Relaxed structures from a DFT study of an O vacancy in a stack of amorphous HfO2 between Pt(111) electrodes

They can include metastable forms and reference structures, such as a clean host or a free molecule. Learned potentials proposed many of the starting structures, and made any amorphous part.

A periodic cell (Hf46O92Pt75), relaxed in HSE06:
213
Lattice="10.0476 0 0 0.3865 10.0402 0 -0.5314 -0.224 28.2501" pbc="T T T"
Pt 2.08 0.396 0.023
Pt 1.652 7.796 0.033
Pt 4.334 8.388 0.032
Pt 2.822 2.996 0.055
Pt 5.499 3.68 0.146
Pt 6.342 6.291 0.073
Pt 9.079 7.242 0.083
Pt 7.102 9.271 0.08
Pt 9.865 9.836 0.079
Pt 3.653 5.718 0.157
Pt 4.67 1.09 0.267
Pt 9.712 4.176 2.121
Pt 8.917 1.514 2.201
Pt 1.504 2.076 2.342
Pt 7.01 3.487 2.311
Pt 2.314 4.811 2.284
Pt 7.777 6.122 2.26
Pt 5.87 8.169 2.3
Pt 8.566 8.83 2.329
Pt 6.301 0.838 2.419
Pt 5.064 5.47 2.398
Pt 0.466 6.83 2.401
Pt 3.201 7.534 2.412
Pt 4.231 2.795 2.473
Pt 1.226 9.45 2.468
Pt 3.534 0.135 2.555
Pt 8.502 3.093 4.516
Pt 1.151 3.908 4.5
Pt 6.61 5.137 4.509
Pt 7.446 7.842 4.548
Pt 0.406 1.184 4.596
Pt 3.832 4.555 4.567
Pt 9.285 5.785 4.571
Pt 4.702 7.216 4.618
Pt 7.773 0.431 4.65
Pt 3.054 1.791 4.722
Pt 5.738 2.395 4.672
Pt 1.899 6.536 4.688
Pt 10.061 8.491 4.738
Pt 5.432 9.791 4.742
Pt 2.631 9.129 4.831
Pt 5.481 4.155 6.708
Pt 6.279 6.869 6.749
Pt 7.319 2.086 6.849
Pt 0.025 2.846 6.793
Pt 2.751 3.533 6.763
Pt 8.14 4.851 6.789
Pt 3.455 6.18 6.843
Pt 9.345 0.182 6.913
Pt 8.945 7.564 6.942
Pt 1.964 0.741 7.015
Pt 0.736 5.471 7.014
Pt 4.231 8.726 7.023
Pt 6.966 9.458 7.033
Pt 4.604 1.279 7.065
Pt 1.501 8.104 7.218
Pt 4.396 3.179 8.937
Pt 5.151 5.818 8.915
Pt 1.677 2.51 9.047
Pt 7.041 3.805 9.056
Pt 7.803 6.54 9.127
Pt 9.013 1.802 9.184
Pt 2.391 5.18 9.177
Pt 6.42 1.217 9.34
Pt 9.703 4.491 9.27
Pt 3.31 7.956 9.341
Pt 6.026 8.62 9.426
Pt 8.666 9.209 9.398
Pt 1.344 9.939 9.382
Pt 0.458 7.208 9.466
Pt 3.768 0.649 9.551
O 2.825 5.006 11.144
O 9.323 4.312 11.279
O 0.938 0.116 11.428
O 3.278 7.772 11.368
Hf 3.888 3.036 11.522
Hf 4.871 6.533 11.544
O 9.968 6.833 11.498
O 5.949 8.304 11.556
O 5.237 4.53 11.656
Hf 8.983 0.754 11.84
O 3.646 0.86 11.793
Hf 7.23 4.035 11.799
Hf 8.014 7.881 12.075
Hf 1.405 8.146 12.057
Hf 1.018 4.865 12.199
O 7.073 6.061 12.248
O 7.184 -0.085 12.29
O 8.075 2.379 12.517
O 2.192 3.092 12.617
O 5.518 2.396 12.682
O 9.673 8.941 12.975
Hf 5.304 0.258 13.051
Hf 2.042 1.088 13.349
O 0.112 1.593 13.328
O 1.854 6.468 13.269
O 4.741 6.53 13.553
O 2.202 9.034 13.708
O 7.162 4.138 13.968
O 0.079 4.415 13.965
O 7.72 7.687 14.091
O 3.923 1.504 14.305
Hf 8.824 2.748 14.44
O 4.671 9.095 14.436
Hf 6.512 6.048 14.596
Hf 3.274 7.488 14.584
O 6.366 0.848 14.762
Hf 5.552 2.8 14.809
Hf 9.346 8.783 15.127
O 8.887 0.877 15.388
O 1.827 1.166 15.381
O 0.248 7.084 15.447
O 5.025 4.555 15.529
Hf 0.79 5.281 15.727
O 2.704 5.78 15.8
Hf 3.685 0.203 16.102
O 7.316 2.857 16.121
O 5.402 6.963 16.123
O 9.819 3.337 16.18
O 7.721 5.932 16.266
O 3.124 8.355 16.423
O 4.877 1.881 16.637
O 7.968 8.836 16.56
Hf 7.011 0.786 16.806
O 0.518 9.293 16.751
Hf 0.428 1.332 16.889
Hf 4.223 5.604 17.21
Hf 8.249 4.365 17.397
O 5.725 9.502 17.415
Hf 6.743 7.593 17.623
O 2.136 0.424 17.734
O 0.241 5.197 17.713
O 8.725 1.196 17.925
Hf 1.771 8.373 17.98
O 3.263 3.993 18.142
O 6.027 4.373 18.072
Hf 4.832 2.73 18.491
O 0.958 2.633 18.59
O 2.541 6.442 18.56
O 5.087 6.801 18.726
O 6.539 1.538 18.832
O 7.804 6.137 18.881
O 8.322 3.692 19.243
O 4.09 1.069 19.342
Hf 1.474 4.552 19.319
O 7.367 8.53 19.448
O 0.33 7.953 19.521
Hf 2.122 1.251 19.661
O 2.785 8.861 19.678
Hf 8.592 1.772 19.896
O 0.244 0.488 19.977
Hf 5.749 0.023 20.084
Hf 6.615 4.712 20.118
Hf 3.73 7.077 20.295
O 4.964 3.544 20.359
Hf 8.734 7.253 20.413
O 2.302 2.963 20.775
O 0.125 5.351 20.854
O 2.656 5.399 20.96
O 7.427 0.679 21.114
O 5.065 8.537 21.22
Hf 1.251 8.994 21.211
O 5.13 5.849 21.324
O 7.325 3.24 21.382
O 9.706 2.502 21.508
O 7.677 5.799 21.533
O 2.328 0.469 21.653
O 5.048 1.045 21.733
Hf 3.81 3.914 22.022
O 2.609 7.669 22.041
O 0.019 7.653 22.097
O 7.764 8.285 22.217
Hf 8.938 4.215 22.344
Hf 6.198 7.127 22.478
Hf 1.34 6.061 22.633
Hf 1.141 1.867 22.715
O 0.096 0.04 22.779
Hf 6.651 1.8 22.773
Hf 3.897 -0.139 22.939
O 0.947 4.015 23.032
O 2.997 2.51 23.325
O 5.486 3.531 23.266
O 3.024 5.176 23.667
O 9.415 5.717 23.665
Hf 9.18 8.813 23.747
O 5.182 8.286 23.834
O 8.048 3.119 23.914
O 7.815 0.57 23.978
O 6.265 6.011 24.124
O 5.174 0.9 24.158
O 2.491 -0.053 24.393
O 0.861 7.533 24.642
O 0.695 2.251 24.739
Hf 2.292 3.725 24.886
Hf 6.118 4.262 25.107
O 8.057 7.702 25.148
Hf 8.897 1.683 25.349
O -0.341 -0.177 25.49
Hf 9.37 6.142 25.585
Hf 5.839 7.604 25.61
O 4.222 3.227 25.693
Hf 1.918 8.917 25.692
O 7.946 4.752 26.015
O 0.977 4.918 25.984
Hf 5.068 1.296 26.061
O 6.835 2.211 26.076
O 3.798 8.129 26.24
O 5.399 5.778 26.38
O 6.258 9.454 26.375
Pt -0.29 2.17 28.01
Pt 0.635 4.839 28.043
Pt 8.047 4.407 28.053
Pt 7.143 1.794 28.178
